Relaxed structures from a DFT study of Be on Ga's site at the perfect screw dislocation in GaP (F-43m)

They can include metastable forms and reference structures, such as a clean host or a free molecule. Learned potentials proposed many of the starting structures, and made any amorphous part.

Carriers that the clean core traps (288 Ga and 288 P atoms, charge -2), relaxed in r2SCAN:
576
Lattice="20.4179 -18.8984 1.9269 19.8643 18.8984 -1.9277 0 0 15.4207" pbc="T T T"
Ga 28.947 9.83 -0.932
Ga 13.307 6.633 -0.653
P 13.311 8.99 -0.727
P 26.707 9.091 -0.726
Ga 15.537 9.789 -0.575
Ga 24.451 13.037 -0.573
P 17.799 5.885 -0.486
P 24.489 5.935 -0.542
Ga 20.023 6.693 -0.469
P 20.012 9.054 -0.51
Ga 22.237 9.862 -0.547
P 15.537 12.146 -0.542
P 22.227 12.226 -0.487
Ga 17.754 12.958 -0.453
Ga 17.828 3.527 -0.346
P 17.735 15.316 -0.311
Ga 19.942 16.138 -0.281
Ga 39.14 0.383 0.027
P 19.869 18.493 -0.024
Ga 32.461 0.278 0.065
Ga 5.562 0.463 0.099
P 24.712 -3.51 0.36
Ga 13.575 -2.844 0.366
Ga 26.942 -2.685 0.432
P 5.474 2.81 0.371
Ga 34.579 3.472 0.439
Ga 28.894 0.474 0.467
P 32.38 2.646 0.635
Ga 7.698 3.562 0.606
Ga 11.348 -6.055 0.746
P 11.393 -3.735 0.663
P 7.701 5.932 0.706
P 29.234 -6.653 0.794
Ga 30.081 6.673 0.875
P 9.942 9.044 0.937
Ga 9.934 6.68 1.02
P 30.082 9.044 0.95
P 9.089 -6.703 1.076
Ga 31.459 -5.877 1.145
P 31.438 -3.503 1.207
P 27.823 6.01 1.179
Ga 12.185 9.786 1.159
Ga 25.591 9.886 1.236
P 12.237 2.679 1.29
Ga 27.842 3.673 1.255
P 14.442 5.852 1.316
P 25.59 12.254 1.309
Ga 16.668 6.654 1.419
Ga 23.37 6.722 1.39
P 16.662 9.013 1.368
P 23.362 9.087 1.365
Ga 18.886 9.821 1.418
Ga 14.415 12.927 1.378
P 4.556 -3.497 1.521
Ga 33.672 -2.809 1.539
Ga 6.767 -2.661 1.454
P 10.3 -0.552 1.502
P 25.632 2.796 1.528
Ga 14.455 3.492 1.463
P 21.144 5.916 1.466
P 18.877 12.181 1.467
Ga 21.095 12.993 1.465
P 18.949 2.739 1.616
Ga 21.167 3.553 1.599
P 21.065 15.352 1.617
Ga 12.438 0.354 1.842
Ga 25.591 0.417 1.823
P 33.626 -0.466 1.948
P 16.818 -0.436 1.941
P 23.401 -0.379 1.908
Ga 2.193 0.423 1.93
Ga 19.025 0.384 1.886
P 6.686 -0.322 2.006
Ga 35.822 0.355 1.976
P 19.22 -16.158 2.209
Ga 21.432 -15.337 2.221
P 21.338 -3.546 2.193
Ga 16.886 -2.793 2.183
Ga 23.557 -2.725 2.225
P 19.148 -6.715 2.346
Ga 21.372 -5.904 2.346
P 14.672 -3.606 2.313
P 35.743 2.709 2.312
Ga 4.357 3.589 2.311
P 21.414 -12.976 2.353
Ga 16.934 -12.249 2.403
Ga 23.636 -12.168 2.421
P 16.933 -9.884 2.45
P 23.638 -9.805 2.447
Ga 19.156 -9.077 2.397
Ga 14.682 -5.967 2.444
P 14.714 -13.052 2.506
P 25.871 -6.63 2.497
P 28.132 -3.463 2.501
Ga 10.196 -2.8 2.501
Ga 25.865 -8.99 2.572
P 8.823 2.887 2.619
Ga 12.456 -9.114 2.659
P 12.46 -6.754 2.671
Ga 28.114 -5.836 2.665
Ga 31.226 3.506 2.651
P 31.219 5.879 2.747
Ga 8.743 0.566 2.896
Ga 28.951 9.853 2.925
Ga 28.822 0.611 2.963
P 11.08 5.87 3.015
P 32.612 -6.762 3.067
Ga 7.965 -5.862 3.063
Ga 11.077 3.501 3.115
Ga 26.703 6.758 3.142
P 13.31 8.999 3.129
P 26.707 9.117 3.142
P 7.987 -3.483 3.222
Ga 30.357 -2.772 3.19
P 28.961 2.937 3.169
Ga 13.314 6.64 3.204
P 24.482 5.95 3.316
P 20.009 9.047 3.346
Ga 15.538 9.79 3.281
Ga 22.234 9.856 3.309
P 15.536 12.148 3.316
Ga 24.45 13.028 3.278
P 34.829 -3.618 3.438
Ga 24.503 3.585 3.436
P 17.792 5.874 3.37
Ga 20.017 6.685 3.385
P 22.227 12.218 3.367
Ga 17.754 12.958 3.404
Ga 3.409 -2.722 3.507
P 15.589 2.701 3.451
P 22.282 2.778 3.547
Ga 17.814 3.513 3.511
P 17.733 15.316 3.549
Ga 37.034 -2.797 3.563
Ga 19.939 16.139 3.58
P 3.267 -0.376 3.838
P 20.131 -0.409 3.837
P 37 -0.441 3.836
P 26.778 -0.317 3.778
Ga 15.629 0.355 3.812
Ga 22.32 0.421 3.806
P 13.381 -0.459 3.916
Ga 32.586 0.348 3.948
Ga 5.445 0.43 3.92
Ga 39.188 0.384 3.871
P 19.866 18.494 3.857
P 22.562 -16.121 4.126
P 18.005 -3.583 4.124
Ga 20.218 -2.763 4.092
Ga 18.09 -15.38 4.173
P 24.697 -3.495 4.214
Ga 13.525 -2.809 4.221
P 30.431 -0.541 4.244
P 5.485 2.8 4.228
P 18.069 -13.016 4.31
Ga 20.289 -12.206 4.29
P 20.283 -9.843 4.327
P 22.501 -6.672 4.298
Ga 18.03 -5.942 4.268
Ga 26.917 -2.656 4.283
Ga 34.596 3.487 4.299
P 24.759 -12.951 4.355
Ga 15.813 -9.11 4.394
Ga 22.509 -9.033 4.359
P 15.81 -6.749 4.357
Ga 24.73 -5.857 4.382
Ga 13.588 -12.268 4.474
Ga 26.984 -12.16 4.522
P 13.591 -9.908 4.54
P 26.987 -9.804 4.523
P 11.278 -3.508 4.499
P 32.381 2.681 4.479
Ga 7.688 3.675 4.502
Ga 11.3 -5.905 4.595
P 7.683 6.004 4.575
Ga 29.226 -9.052 4.74
P 29.235 -6.695 4.652
Ga 30.07 6.677 4.731
P 9.944 9.044 4.795
P 30.078 9.046 4.802
P 9.081 -6.673 4.938
Ga 9.938 6.686 4.875
Ga 31.498 -6.041 4.982
P 31.539 -3.722 5.035
P 27.822 5.977 5.04
Ga 12.189 9.774 5.032
Ga 27.824 3.618 5.135
Ga 25.579 9.896 5.098
P 12.225 2.632 5.177
P 14.435 5.837 5.176
P 16.66 9.008 5.224
P 23.356 9.086 5.224
P 25.575 12.254 5.172
Ga 14.413 12.922 5.239
Ga 6.786 -2.696 5.283
Ga 14.448 3.469 5.331
P 21.138 5.918 5.323
Ga 16.664 6.646 5.276
Ga 23.362 6.723 5.251
Ga 18.886 9.819 5.275
P 18.88 12.181 5.323
Ga 21.101 12.995 5.32
P 4.563 -3.511 5.37
Ga 33.721 -2.847 5.378
P 25.607 2.812 5.375
Ga 8.715 0.526 5.514
P 18.946 2.739 5.471
Ga 21.163 3.557 5.456
P 21.075 15.356 5.47
P 33.769 -0.497 5.75
P 16.812 -0.443 5.741
Ga 19.008 0.383 5.717
Ga 25.642 0.453 5.65
P 6.578 -0.37 5.795
P 23.434 -0.365 5.755
Ga 2.2 0.421 5.822
Ga 35.922 0.35 5.809
Ga 12.351 0.319 5.912
Ga 16.877 -2.797 6.026
P 19.23 -16.159 6.065
Ga 21.439 -15.342 6.075
P 14.665 -3.613 6.138
P 21.339 -3.541 6.054
Ga 23.555 -2.714 6.087
P 21.418 -12.981 6.208
P 19.149 -6.713 6.207
Ga 21.372 -5.901 6.205
P 35.754 2.697 6.161
Ga 4.356 3.587 6.153
Ga 16.938 -12.245 6.261
Ga 23.638 -12.173 6.278
P 16.934 -9.88 6.31
P 23.632 -9.814 6.301
Ga 19.158 -9.074 6.256
P 25.855 -6.66 6.346
Ga 14.68 -5.973 6.286
P 28.087 -3.518 6.324
P 14.716 -13.043 6.369
Ga 25.862 -9.019 6.423
P 8.819 2.765 6.411
Ga 12.452 -9.114 6.482
P 12.452 -6.752 6.468
Ga 28.091 -5.877 6.511
P 30.415 -0.564 6.549
Ga 31.177 3.49 6.519
Ga 10.196 -2.893 6.569
P 31.202 5.867 6.598
Ga 30.344 -2.899 6.844
Ga 28.945 9.839 6.783
Ga 7.945 -5.873 6.932
P 10.289 -0.567 6.909
Ga 11.039 3.504 6.946
P 11.066 5.869 6.868
P 32.613 -6.782 6.955
P 28.937 2.805 7.006
Ga 26.696 6.764 6.985
P 13.31 8.986 6.992
P 26.701 9.115 6.993
P 7.948 -3.509 7.11
Ga 13.307 6.63 7.062
Ga 15.536 9.787 7.137
Ga 24.452 13.036 7.144
P 17.799 5.885 7.229
P 24.479 5.949 7.172
Ga 20.023 6.693 7.246
P 20.012 9.054 7.205
Ga 22.237 9.863 7.168
P 15.535 12.144 7.173
P 22.228 12.226 7.228
P 34.824 -3.623 7.311
P 15.615 2.707 7.315
Ga 24.501 3.584 7.307
Ga 17.753 12.955 7.258
Ga 37.027 -2.801 7.425
Ga 3.423 -2.716 7.359
P 22.278 2.777 7.403
Ga 17.829 3.527 7.37
P 17.734 15.312 7.404
Ga 19.94 16.135 7.432
P 26.667 -0.389 7.619
Ga 32.473 0.288 7.599
Ga 22.31 0.418 7.647
P 36.967 -0.451 7.725
P 3.352 -0.366 7.705
P 20.104 -0.404 7.688
Ga 15.79 0.365 7.668
Ga 39.154 0.38 7.743
P 19.867 18.49 7.696
P 13.638 -0.485 7.755
Ga 5.565 0.462 7.813
Ga 28.79 0.564 7.829
Ga 20.208 -2.759 7.948
P 22.559 -16.121 7.988
Ga 18.096 -15.379 8.028
P 17.991 -3.577 7.979
Ga 20.29 -12.209 8.144
Ga 18.02 -5.938 8.125
P 24.69 -3.518 8.064
Ga 13.576 -2.842 8.079
P 5.475 2.809 8.084
Ga 34.568 3.452 8.141
P 18.071 -13.018 8.164
P 24.76 -12.951 8.215
P 20.283 -9.848 8.181
Ga 22.507 -9.04 8.215
P 15.797 -6.743 8.214
P 22.497 -6.681 8.154
Ga 24.724 -5.874 8.236
Ga 26.919 -2.711 8.151
Ga 13.572 -12.26 8.332
Ga 15.802 -9.107 8.251
P 32.348 2.62 8.301
Ga 7.699 3.562 8.319
Ga 26.979 -12.145 8.407
P 13.571 -9.887 8.395
P 26.984 -9.794 8.392
P 11.394 -3.732 8.375
P 7.701 5.931 8.419
P 29.225 -6.69 8.503
Ga 11.35 -6.052 8.458
Ga 29.228 -9.047 8.598
Ga 30.079 6.675 8.592
Ga 9.933 6.682 8.734
P 9.94 9.044 8.653
P 30.082 9.045 8.662
P 9.089 -6.696 8.789
Ga 31.462 -5.951 8.819
P 31.462 -3.602 8.84
P 27.822 6.007 8.879
Ga 12.179 9.8 8.874
P 12.237 2.681 9.003
Ga 27.841 3.671 8.957
P 14.44 5.857 9.034
Ga 25.591 9.887 8.962
P 25.591 12.255 9.027
Ga 16.667 6.657 9.133
Ga 23.37 6.724 9.111
P 16.659 9.017 9.083
P 23.362 9.089 9.082
Ga 18.883 9.824 9.132
Ga 14.401 12.941 9.083
P 4.556 -3.498 9.236
Ga 33.669 -2.814 9.221
Ga 6.767 -2.661 9.167
P 10.301 -0.55 9.214
P 25.631 2.793 9.22
Ga 14.455 3.496 9.178
P 21.145 5.916 9.182
P 18.873 12.183 9.182
Ga 21.092 12.994 9.178
P 18.952 2.739 9.333
Ga 21.171 3.554 9.32
P 21.061 15.352 9.332
Ga 25.589 0.415 9.525
P 33.525 -0.478 9.58
P 23.398 -0.381 9.608
Ga 35.751 0.333 9.649
Ga 2.191 0.421 9.645
Ga 12.439 0.356 9.554
Ga 19.027 0.385 9.612
P 16.82 -0.436 9.66
P 6.688 -0.322 9.72
P 19.22 -16.162 9.926
Ga 21.432 -15.34 9.935
P 21.339 -3.548 9.905
Ga 16.887 -2.793 9.898
Ga 23.56 -2.727 9.943
P 14.672 -3.606 10.025
P 35.711 2.688 10.021
Ga 4.357 3.59 10.023
P 21.411 -12.98 10.065
Ga 16.927 -12.26 10.114
Ga 23.633 -12.173 10.134
Ga 19.153 -9.082 10.109
P 19.146 -6.719 10.058
Ga 21.369 -5.905 10.059
P 14.702 -13.068 10.212
P 16.928 -9.892 10.16
P 23.632 -9.812 10.158
P 25.859 -6.647 10.204
Ga 14.682 -5.967 10.156
P 28.12 -3.503 10.168
Ga 10.197 -2.799 10.213
Ga 25.858 -9.001 10.282
Ga 28.941 0.544 10.324
P 8.824 2.889 10.332
Ga 12.456 -9.114 10.372
P 12.46 -6.755 10.383
Ga 28.099 -5.854 10.367
Ga 31.21 3.475 10.37
P 31.219 5.855 10.45
Ga 8.744 0.568 10.608
Ga 28.953 9.845 10.641
Ga 30.365 -2.755 10.724
P 11.079 5.876 10.728
P 32.596 -6.747 10.786
Ga 7.965 -5.862 10.778
P 28.967 2.848 10.817
Ga 11.077 3.505 10.827
P 13.301 9.02 10.849
P 7.988 -3.483 10.935
Ga 13.309 6.657 10.919
Ga 26.721 6.725 10.866
P 26.714 9.093 10.858
P 24.491 5.941 11.028
Ga 15.531 9.804 10.992
Ga 22.233 9.856 11.023
P 15.522 12.162 11.027
Ga 24.449 13.028 10.992
P 34.806 -3.606 11.146
Ga 24.523 3.575 11.147
P 17.792 5.875 11.082
Ga 20.017 6.687 11.099
P 20.008 9.049 11.058
P 22.225 12.219 11.08
Ga 17.743 12.967 11.115
Ga 3.406 -2.723 11.22
P 15.59 2.701 11.164
Ga 17.815 3.514 11.225
Ga 37.012 -2.794 11.268
P 22.299 2.772 11.261
P 17.715 15.326 11.26
Ga 19.925 16.142 11.29
P 26.863 -0.303 11.398
P 36.944 -0.44 11.528
Ga 15.628 0.355 11.527
Ga 22.358 0.414 11.53
P 13.38 -0.459 11.628
P 3.266 -0.376 11.551
P 20.156 -0.407 11.556
Ga 32.424 0.249 11.65
Ga 5.444 0.431 11.632
Ga 39.145 0.38 11.572
P 19.844 18.497 11.557
P 30.31 -0.676 11.65
P 22.561 -16.122 11.839
P 18.011 -3.583 11.837
Ga 20.226 -2.763 11.807
Ga 18.065 -15.393 11.882
P 24.729 -3.486 11.916
Ga 13.525 -2.81 11.932
P 5.486 2.802 11.939
P 18.058 -13.027 12.021
Ga 20.28 -12.211 12.001
P 20.281 -9.847 12.038
P 22.506 -6.669 12.009
Ga 18.031 -5.943 11.98
Ga 26.967 -2.632 11.966
Ga 34.547 3.452 12.016
P 24.76 -12.95 12.067
Ga 15.81 -9.116 12.105
Ga 22.508 -9.032 12.07
P 15.81 -6.753 12.068
Ga 24.737 -5.847 12.09
Ga 13.583 -12.281 12.187
Ga 26.984 -12.155 12.234
P 13.589 -9.918 12.25
P 26.988 -9.798 12.234
P 11.279 -3.511 12.211
P 32.34 2.621 12.195
Ga 7.689 3.68 12.213
Ga 11.3 -5.908 12.307
P 7.685 6.01 12.286
P 29.236 -6.675 12.361
Ga 30.08 6.648 12.447
Ga 29.225 -9.031 12.451
P 30.08 9.025 12.512
P 9.943 9.062 12.507
Ga 9.938 6.7 12.586
P 9.082 -6.679 12.65
Ga 31.489 -5.965 12.7
P 31.496 -3.649 12.718
P 27.85 5.895 12.748
Ga 12.179 9.816 12.751
Ga 25.583 9.885 12.807
P 12.224 2.632 12.886
Ga 27.879 3.502 12.867
P 14.434 5.84 12.883
P 16.658 9.013 12.931
P 23.359 9.08 12.934
P 25.576 12.246 12.881
Ga 6.785 -2.696 12.994
Ga 14.447 3.471 13.04
P 21.142 5.915 13.033
Ga 16.662 6.65 12.985
Ga 23.369 6.715 12.962
Ga 18.883 9.823 12.984
P 18.876 12.185 13.029
Ga 14.403 12.943 12.955
Ga 21.097 12.998 13.028
P 4.562 -3.511 13.082
Ga 33.681 -2.819 13.089
P 25.633 2.794 13.086
Ga 8.715 0.527 13.225
P 18.952 2.738 13.18
Ga 21.173 3.553 13.165
P 21.07 15.36 13.177
Ga 25.768 0.442 13.338
Ga 19.019 0.381 13.428
P 33.688 -0.483 13.488
P 6.578 -0.37 13.506
P 16.819 -0.444 13.451
P 23.52 -0.364 13.468
Ga 35.848 0.334 13.511
Ga 2.184 0.423 13.527
Ga 12.349 0.319 13.622
Ga 16.879 -2.798 13.736
P 19.215 -16.162 13.773
Ga 21.427 -15.344 13.783
P 14.666 -3.615 13.848
P 21.358 -3.538 13.764
Ga 23.584 -2.714 13.791
P 21.415 -12.981 13.917
P 19.152 -6.714 13.917
Ga 21.378 -5.898 13.915
P 35.736 2.69 13.873
Ga 4.354 3.591 13.861
Ga 16.923 -12.258 13.973
Ga 23.638 -12.168 13.987
P 16.93 -9.889 14.021
P 23.638 -9.807 14.011
Ga 19.155 -9.077 13.966
Ga 14.679 -5.976 13.996
P 28.128 -3.458 14.029
P 14.701 -13.067 14.08
Ga 25.868 -9 14.132
P 25.872 -6.639 14.055
P 8.819 2.766 14.12
Ga 12.451 -9.123 14.194
P 12.452 -6.759 14.178
Ga 28.107 -5.819 14.214
Ga 10.195 -2.893 14.279
Ga 31.171 3.437 14.256
P 31.204 5.835 14.316
Ga 7.945 -5.876 14.642
Ga 30.378 -2.714 14.564
P 10.287 -0.567 14.618
P 30.5 -0.406 14.56
P 11.066 5.871 14.576
P 32.593 -6.729 14.682
Ga 11.038 3.505 14.655
Ga 26.714 6.73 14.681
P 7.948 -3.512 14.819
P 28.954 2.72 14.807
P 34.804 -3.604 15.025
P 15.615 2.705 15.02
Ga 24.517 3.568 15.017
Ga 37.009 -2.792 15.141
Ga 3.419 -2.713 15.067
P 22.289 2.772 15.111
Ga 22.346 0.412 15.343
P 3.346 -0.363 15.408
P 20.128 -0.404 15.392
P 26.752 -0.363 15.391
P 36.949 -0.439 15.427
Ga 15.788 0.363 15.372
P 13.637 -0.487 15.462
P 22.556 -16.118 15.695
Ga 18.076 -15.384 15.736
P 17.997 -3.576 15.687
Ga 20.215 -2.759 15.652
Ga 18.022 -5.938 15.833
P 18.067 -13.021 15.874
P 24.762 -12.946 15.923
Ga 20.286 -12.209 15.852
P 20.285 -9.847 15.891
Ga 22.51 -9.036 15.924
P 15.797 -6.745 15.924
P 22.505 -6.677 15.864
Ga 24.734 -5.864 15.944
Ga 13.565 -12.272 16.045
Ga 15.799 -9.111 15.961
Ga 26.982 -12.135 16.117
P 13.569 -9.895 16.105
P 26.99 -9.78 16.102
Ga 29.232 -9.02 16.309
